Relaxed structures: P21/c Ba2TiO4(010) on I4/mcm BaTe2(101)

2 cells of Ba2TiO4(010) on 3 of BaTe2(101), with [001] along [10-1]; the film is strained by +0.5% and −3.3% in the plane and +1.2% along its normal. The learned potential PET-MAD placed the film on the substrate, for up to three pairs of terminations. DFT then relaxed up to 6 Å on each side of the interface, with the rest of the substrate held and the rest of the film rigid, and the same atoms of each slab alone.

The interface (64 Ba, 80 O, 48 Te and 20 Ti atoms), relaxed in r2SCAN+rVV10:
212
Lattice="-9.7266 6.1039 0 -0.8824 -12.2078 0 0 0 56" pbc="T T F"
Te -3.507 -6.352 7.171
Te -6.455 -0.248 7.171
Te -9.403 5.856 7.171
Ba -3.322 -10.136 7.9
Ba -6.27 -4.032 7.9
Ba -9.218 2.072 7.9
Te -5.899 -7.662 8.319
Te -8.847 -1.558 8.319
Te -2.068 -1.558 8.319
Te -1.107 -8.9 10.165
Te -4.054 -2.796 10.165
Te -7.003 3.308 10.165
Ba -10.292 -6.286 10.637
Ba -3.513 -6.286 10.637
Ba -6.461 -0.182 10.637
Te -6.916 -5.294 11.28
Te -9.864 0.81 11.28
Te -3.085 0.81 11.28
Te -3.981 -9.098 12.871
Te -6.929 -2.994 12.871
Te -9.877 3.11 12.871
Ba -0.592 -8.136 13.505
Ba -3.54 -2.033 13.505
Ba -6.488 4.071 13.505
Te -9.71 -5.503 14.139
Te -2.931 -5.503 14.139
Te -5.88 0.601 14.139
Te -5.03 -6.516 15.676
Te -7.979 -0.412 15.676
Te -1.2 -0.413 15.676
Ba -7.37 -3.883 16.31
Ba -0.592 -3.883 16.31
Ba -3.54 2.221 16.31
Te -1.033 -9.025 16.944
Te -3.981 -2.921 16.944
Te -6.929 3.183 16.944
Te -7.811 -6.694 18.481
Te -1.033 -6.694 18.481
Te -3.981 -0.59 18.481
Ba -4.422 -5.733 19.115
Ba -7.37 0.371 19.115
Ba -0.592 0.371 19.115
Te -3.814 -9.203 19.749
Te -6.762 -3.099 19.749
Te -9.71 3.005 19.749
Te -8.861 -4.113 21.287
Te -2.082 -4.113 21.287
Te -5.03 1.991 21.287
Ba -1.474 -7.583 21.921
Ba -4.422 -1.479 21.921
Ba -7.37 4.625 21.921
Te -4.863 -6.621 22.555
Te -7.811 -0.517 22.555
Te -1.033 -0.517 22.555
Te -1.845 -10.385 24.041
Te -7.618 1.873 24.072
Te -4.785 -4.315 24.166
Ba -1.337 -3.361 24.582
Ba -8.18 -3.522 24.681
Ba -5.092 -9.417 25.107
Te -3.55 -0.639 25.233
Te -0.777 -6.894 25.289
Te -7.841 -7.067 25.451
Te -5.759 -1.825 26.395
Te -2.7 -7.514 27.203
Te -9.876 -6.553 27.284
Ba -8.094 0.72 27.381
Te -0.752 -3.036 27.845
Te -8.483 -3.855 28.036
Ba -4.081 -4.411 28.196
Te -5.039 1.754 28.365
Ba -2.499 -10.505 29.306
Ba -7.177 -7.332 29.447
O -4.874 -6.233 29.774
Ba -6.499 -1.587 29.799
O -4.235 -2.694 30.095
O -8.127 -0.017 30.831
Ba -0.794 -7.289 30.934
O -3.513 -8.944 31.014
O -2.314 -0.156 30.977
Ba -9.809 4.535 30.959
Ti -4.189 -7.255 31.153
O -8.486 -6.088 31.182
O -10.411 -3.817 31.18
O -0.332 -4.085 31.313
Ti -3.548 -1.487 31.307
O -7.275 3.022 31.277
O -7.352 -3.222 31.576
Ti -8.374 1.603 31.685
Ti -8.773 -4.387 31.751
O -3.023 -6.227 32.046
O -5.031 -0.71 32.013
Ba -4.841 1.939 32.01
O -5.57 -7.48 32.275
Ba -5.069 -4.316 32.272
O -2.988 -2.597 32.592
Ba -1.943 -10.715 33.41
O -10.148 -1.176 33.427
O -9.802 5.016 33.449
Ba -7.912 -7.378 33.486
O -9.034 -4.595 33.529
Ba -7.407 -1.262 33.484
O -8.367 1.365 33.48
Ba -1.5 -4.583 33.56
Ba -4.097 -7.56 34.706
O -5.873 -2.951 34.792
Ba -3.644 -1.381 34.769
O -3.406 1.311 34.772
O -3.855 -4.958 34.907
O -5.559 3.146 34.896
Ti -0.586 -7.56 35.196
Ti -0.158 -1.447 35.21
O -6.596 -5.866 35.288
O -6.117 0.199 35.337
O -1.777 -8.877 35.524
O -1.336 -2.773 35.524
Ti -5.448 -4.501 35.633
Ti -5.007 1.603 35.633
O -1.041 -6.011 36.02
O -8.715 -1.877 35.951
O -0.6 0.092 36.02
O -8.274 4.226 35.951
Ba -8.923 -4.538 36.118
Ba -8.482 1.565 36.118
Ba -6.854 -7.654 37.334
O -4.128 -7.703 37.291
Ba -6.413 -1.551 37.334
O -3.687 -1.599 37.291
Ba -3.009 -10.372 37.36
Ba -2.567 -4.268 37.36
O -5.29 -4.222 37.408
O -4.849 1.882 37.408
Ba -10.226 -1.275 38.577
Ba -9.785 4.829 38.577
O -8.379 -5.901 38.664
O -10.434 -3.934 38.745
O -7.938 0.203 38.664
O -9.993 2.17 38.745
Ti -3.975 -7.415 39.066
Ti -3.534 -1.312 39.066
O -7.649 -3.039 39.175
O -7.208 3.065 39.175
O -2.787 -6.09 39.399
O -2.346 0.014 39.399
Ti -8.837 -4.365 39.505
Ti -8.396 1.739 39.505
O -5.573 -6.984 39.821
O -5.131 -0.881 39.821
O -3.519 -8.953 39.907
O -3.078 -2.849 39.907
Ba -5.362 -4.33 39.995
Ba -4.921 1.774 39.995
Ba -1.99 -10.701 41.236
Ba -7.872 -7.32 41.208
Ba -1.549 -4.597 41.236
O -10.154 -1.168 41.163
Ba -7.431 -1.216 41.208
O -9.713 4.936 41.163
O -8.993 -4.65 41.28
O -8.552 1.454 41.28
Ba -4.061 -7.588 42.453
Ba -3.62 -1.484 42.453
O -3.85 -4.926 42.62
O -5.907 -2.959 42.551
O -3.409 1.178 42.62
O -5.466 3.145 42.551
Ti -0.584 -7.554 42.937
Ti -0.143 -1.45 42.937
O -6.636 -5.828 43.044
O -6.194 0.276 43.044
O -1.777 -8.877 43.272
O -1.336 -2.773 43.272
Ti -5.448 -4.501 43.381
Ti -5.007 1.603 43.381
O -8.716 -1.872 43.693
O -8.275 4.232 43.693
O -1.031 -5.998 43.759
Ba -8.899 -4.495 43.822
O -0.59 0.106 43.759
Ba -8.457 1.609 43.822
Ba -3.045 -10.434 45.112
Ba -2.604 -4.33 45.112
O -3.962 -7.696 45.166
Ba -6.788 -7.573 45.194
O -5.329 -4.19 45.152
O -3.521 -1.592 45.166
Ba -6.347 -1.469 45.194
O -4.888 1.913 45.152
O -8.405 -5.737 46.142
O -7.964 0.367 46.142
Ba -9.981 -1.274 46.253
Ba -9.54 4.83 46.253
O -0.911 -9.955 46.561
O -0.47 -3.851 46.561
O -7.916 -2.944 46.925
O -7.475 3.16 46.925
Ti -3.877 -7.544 46.969
Ti -3.436 -1.44 46.969
Ti -9.006 -4.376 47.196
Ti -8.565 1.728 47.196
O -5.427 -6.801 47.432
O -2.425 -6.487 47.446
O -4.986 -0.697 47.432
O -1.983 -0.383 47.446
O -3.845 -9.267 47.64
Ba -5.746 -4.319 47.649
O -3.404 -3.163 47.64
Ba -5.305 1.785 47.649
Ba -2.121 -10.671 48.847
O -9.392 -4.887 48.849
Ba -1.68 -4.567 48.847
O -8.95 1.217 48.849

The strained slab of P21/c Ba2TiO4(010) alone (40 Ba, 80 O and 20 Ti atoms), relaxed in r2SCAN+rVV10:
140
Lattice="-9.7266 6.1039 0 -0.8824 -12.2078 0 0 0 33.6" pbc="T T F"
O -4.572 -7.905 7.23
Ba -7.021 -7.578 7.234
O -4.128 -1.804 7.23
Ba -6.575 -1.483 7.232
Ba -0.911 -7.341 8.467
O -8.734 -6.191 8.461
Ba -0.473 -1.254 8.471
O -8.28 -0.089 8.463
O -7.318 -3.4 8.645
O -10.32 -3.729 8.666
O -9.886 2.356 8.667
O -6.885 2.715 8.651
Ti -4.174 -7.405 8.889
Ti -3.729 -1.301 8.888
Ti -8.763 -4.464 9.125
Ti -8.321 1.637 9.128
O -3.083 -5.975 9.17
O -2.641 0.132 9.167
O -5.804 -6.89 9.524
O -5.359 -0.793 9.527
Ba -5.149 -4.302 9.849
Ba -4.713 1.799 9.85
O -3.584 -8.77 9.948
O -3.132 -2.663 9.946
Ba -1.947 -10.595 10.904
O -8.844 -4.622 10.927
Ba -1.506 -4.495 10.911
O -10.234 -1.114 10.944
O -8.403 1.478 10.93
O -9.792 4.989 10.944
Ba -7.945 -7.366 10.976
Ba -7.504 -1.266 10.976
Ba -4.084 -7.521 12.266
O -5.944 -2.937 12.325
Ba -3.642 -1.416 12.265
O -5.504 3.166 12.325
O -3.874 -4.881 12.392
O -3.433 1.223 12.391
Ti -0.626 -7.532 12.716
Ti -0.185 -1.428 12.716
O -6.62 -5.86 12.817
O -6.178 0.244 12.816
O -1.805 -8.86 13.038
O -1.364 -2.756 13.038
Ti -5.476 -4.484 13.147
Ti -5.035 1.619 13.147
O -1.069 -5.994 13.535
O -8.743 -1.86 13.465
O -0.628 0.11 13.535
O -8.302 4.243 13.465
Ba -8.951 -4.521 13.633
Ba -8.51 1.582 13.633
O -4.156 -7.686 14.805
Ba -6.882 -7.637 14.849
O -3.715 -1.582 14.805
Ba -6.441 -1.534 14.849
Ba -3.037 -10.355 14.875
Ba -2.595 -4.251 14.875
O -5.318 -4.205 14.922
O -4.877 1.899 14.922
Ba -10.254 -1.258 16.091
Ba -9.813 4.846 16.091
O -8.407 -5.884 16.178
O -7.966 0.22 16.178
O -0.735 -10.021 16.259
O -0.294 -3.917 16.259
Ti -4.003 -7.398 16.58
Ti -3.562 -1.295 16.58
O -7.677 -3.022 16.689
O -7.236 3.082 16.689
O -2.815 -6.073 16.913
O -2.374 0.031 16.913
Ti -8.865 -4.348 17.02
Ti -8.424 1.756 17.02
O -5.601 -6.967 17.335
O -5.16 -0.863 17.335
O -3.547 -8.936 17.422
O -3.106 -2.832 17.422
Ba -5.39 -4.313 17.509
Ba -4.949 1.791 17.509
Ba -2.018 -10.684 18.75
Ba -7.901 -7.303 18.722
Ba -1.577 -4.58 18.75
O -10.182 -1.151 18.677
Ba -7.459 -1.199 18.722
O -9.741 4.953 18.677
O -9.021 -4.633 18.795
O -8.58 1.471 18.795
Ba -4.089 -7.571 19.967
Ba -3.648 -1.467 19.967
O -3.878 -4.909 20.135
O -5.935 -2.942 20.065
O -3.437 1.195 20.135
O -5.494 3.162 20.065
Ti -0.613 -7.537 20.452
Ti -0.171 -1.433 20.452
O -6.664 -5.811 20.559
O -6.222 0.293 20.559
O -1.805 -8.86 20.787
O -1.364 -2.756 20.787
Ti -5.476 -4.484 20.895
Ti -5.035 1.619 20.895
O -8.744 -1.855 21.207
O -8.303 4.249 21.207
O -1.06 -5.981 21.273
Ba -8.927 -4.478 21.337
O -0.618 0.123 21.273
Ba -8.485 1.626 21.337
Ba -3.073 -10.417 22.627
Ba -2.632 -4.313 22.627
O -3.99 -7.679 22.68
Ba -6.816 -7.556 22.708
O -5.357 -4.173 22.666
O -3.549 -1.575 22.68
Ba -6.375 -1.452 22.708
O -4.916 1.931 22.666
O -8.434 -5.72 23.657
O -7.992 0.384 23.657
Ba -10.009 -1.257 23.768
Ba -9.568 4.847 23.768
O -0.939 -9.938 24.076
O -0.498 -3.834 24.076
O -7.944 -2.927 24.44
O -7.503 3.177 24.44
Ti -3.905 -7.527 24.483
Ti -3.464 -1.423 24.483
Ti -9.034 -4.359 24.71
Ti -8.593 1.745 24.71
O -5.455 -6.784 24.946
O -5.014 -0.68 24.946
O -2.453 -6.47 24.96
O -2.011 -0.366 24.96
O -3.873 -9.25 25.155
Ba -5.774 -4.302 25.164
O -3.432 -3.146 25.155
Ba -5.333 1.802 25.164
Ba -2.149 -10.654 26.361
O -9.42 -4.87 26.364
Ba -1.708 -4.55 26.361
O -8.978 1.234 26.364
